Relaxed structures: Hg0.1875Zn0.25Cd0.4375Mg0.125Te/CdTe on Hg0.625Mg0.375Te(001)

Each layer is strained to the substrate's lattice, and an alloy is one quasirandom cell.

Bulk Hg0.1875Zn0.25Cd0.4375Mg0.125Te, strained in its (001) plane (7 Cd, 3 Hg, 2 Mg, 16 Te and 4 Zn atoms), relaxed in r2SCAN+rVV10:
32
Lattice="9.2009 0 0 0 9.2009 0 0 0 12.549" pbc="T T T"
Cd 0.022 4.612 0.832
Zn 4.575 4.625 0.839
Hg 0.019 9.183 0.823
Zn 4.577 9.176 0.827
Te 6.786 0.029 2.29
Te 6.788 4.589 2.313
Te 2.41 4.716 2.389
Te 2.405 9.091 2.354
Hg 2.361 2.287 3.883
Mg 6.846 2.299 3.891
Zn 2.376 6.925 3.909
Cd 6.876 6.923 3.905
Te 9.169 2.278 5.422
Te 0.124 6.941 5.358
Te 4.515 7.003 5.49
Te 4.633 2.185 5.567
Mg 0.002 -0.001 7.025
Cd 0.02 4.626 6.994
Cd 4.589 4.613 7.015
Zn 4.574 9.175 7.037
Te 2.383 9.193 8.527
Te 6.796 9.188 8.511
Te 2.307 4.597 8.641
Te 6.899 4.598 8.622
Hg 2.381 2.256 10.231
Cd 6.814 2.261 10.226
Cd 2.37 6.93 10.218
Cd 6.822 6.926 10.209
Te 9.195 6.896 11.73
Te 9.199 2.296 11.763
Te 4.596 6.901 11.949
Te 4.586 2.297 11.994

A superlattice of the two layers (33 Cd, 5 Hg, 3 Mg, 48 Te and 7 Zn atoms), relaxed in r2SCAN:
96
Lattice="9.2009 0 0 0 9.2009 0 0 0 38.4958" pbc="T T T"
Hg 0.022 9.181 0.749
Zn 4.576 9.176 0.745
Cd 0.018 4.619 0.807
Zn 4.575 4.627 0.779
Te 6.785 0.027 2.219
Te 6.778 4.585 2.273
Te 2.418 4.717 2.345
Te 2.408 9.092 2.291
Hg 2.37 2.285 3.839
Mg 6.855 2.284 3.836
Zn 2.378 6.929 3.86
Cd 6.872 6.929 3.854
Te 0.122 6.941 5.314
Te 9.171 2.271 5.378
Te 4.515 7.005 5.448
Te 4.646 2.186 5.519
Cd 0.016 4.622 6.955
Cd 4.588 4.613 6.979
Mg 0.007 9.194 6.978
Zn 4.577 9.178 6.999
Te 2.382 9.195 8.487
Te 6.805 9.19 8.469
Te 2.304 4.599 8.61
Te 6.898 4.6 8.592
Hg 2.382 2.253 10.203
Cd 6.815 2.257 10.195
Cd 2.368 6.937 10.188
Cd 6.821 6.934 10.179
Te 9.197 2.282 11.736
Te 9.193 6.916 11.705
Te 4.596 6.909 11.927
Te 4.587 2.291 11.971
Cd 0.016 4.614 13.328
Zn 4.577 4.624 13.363
Hg 0.015 9.187 13.377
Zn 4.577 9.176 13.375
Te 6.799 4.577 14.827
Te 6.782 0.023 14.86
Te 2.394 4.716 14.89
Te 2.405 9.095 14.919
Hg 2.352 2.313 16.422
Mg 6.872 2.311 16.434
Zn 2.353 6.9 16.445
Cd 6.882 6.894 16.45
Te 0.121 6.897 17.916
Te 9.179 2.302 17.988
Te 4.503 6.893 18.007
Te 4.647 2.306 18.086
Cd 0.024 4.62 19.611
Cd 0.024 9.18 19.607
Cd 4.585 4.622 19.688
Cd 4.585 9.176 19.68
Te 2.283 4.602 21.312
Te 6.927 4.623 21.271
Te 2.284 9.2 21.307
Te 6.926 9.181 21.267
Cd 2.295 2.3 22.946
Cd 6.913 2.3 22.899
Cd 6.915 6.902 22.943
Cd 2.295 6.902 22.95
Te 4.617 2.301 24.561
Te 9.192 2.301 24.578
Te 0.002 6.901 24.596
Te 4.607 6.901 24.578
Cd -0.001 0.006 26.227
Cd 4.605 0.005 26.219
Cd -0.001 4.596 26.229
Cd 4.605 4.597 26.221
Te 2.302 0.002 27.864
Te 6.902 0.001 27.868
Te 2.302 4.6 27.867
Te 6.902 4.601 27.871
Cd 2.293 2.3 29.512
Cd 6.907 2.3 29.513
Cd 2.293 6.903 29.515
Cd 6.908 6.903 29.515
Te 4.6 2.298 31.14
Te 4.601 6.905 31.146
Te 9.199 2.298 31.17
Te 9.199 6.904 31.177
Cd 4.601 0.004 32.788
Cd 9.193 0.005 32.832
Cd 4.601 4.598 32.777
Cd 9.192 4.597 32.822
Te 2.318 0.007 34.448
Te 2.319 4.597 34.433
Te 6.874 0.017 34.466
Te 6.873 4.585 34.451
Cd 2.356 2.307 36.093
Cd 6.825 2.306 36.139
Cd 2.355 6.897 36.074
Cd 6.832 6.896 36.078
Te 9.195 6.876 37.618
Te 0.011 2.324 37.664
Te 4.591 6.894 37.812
Te 4.565 2.309 37.865
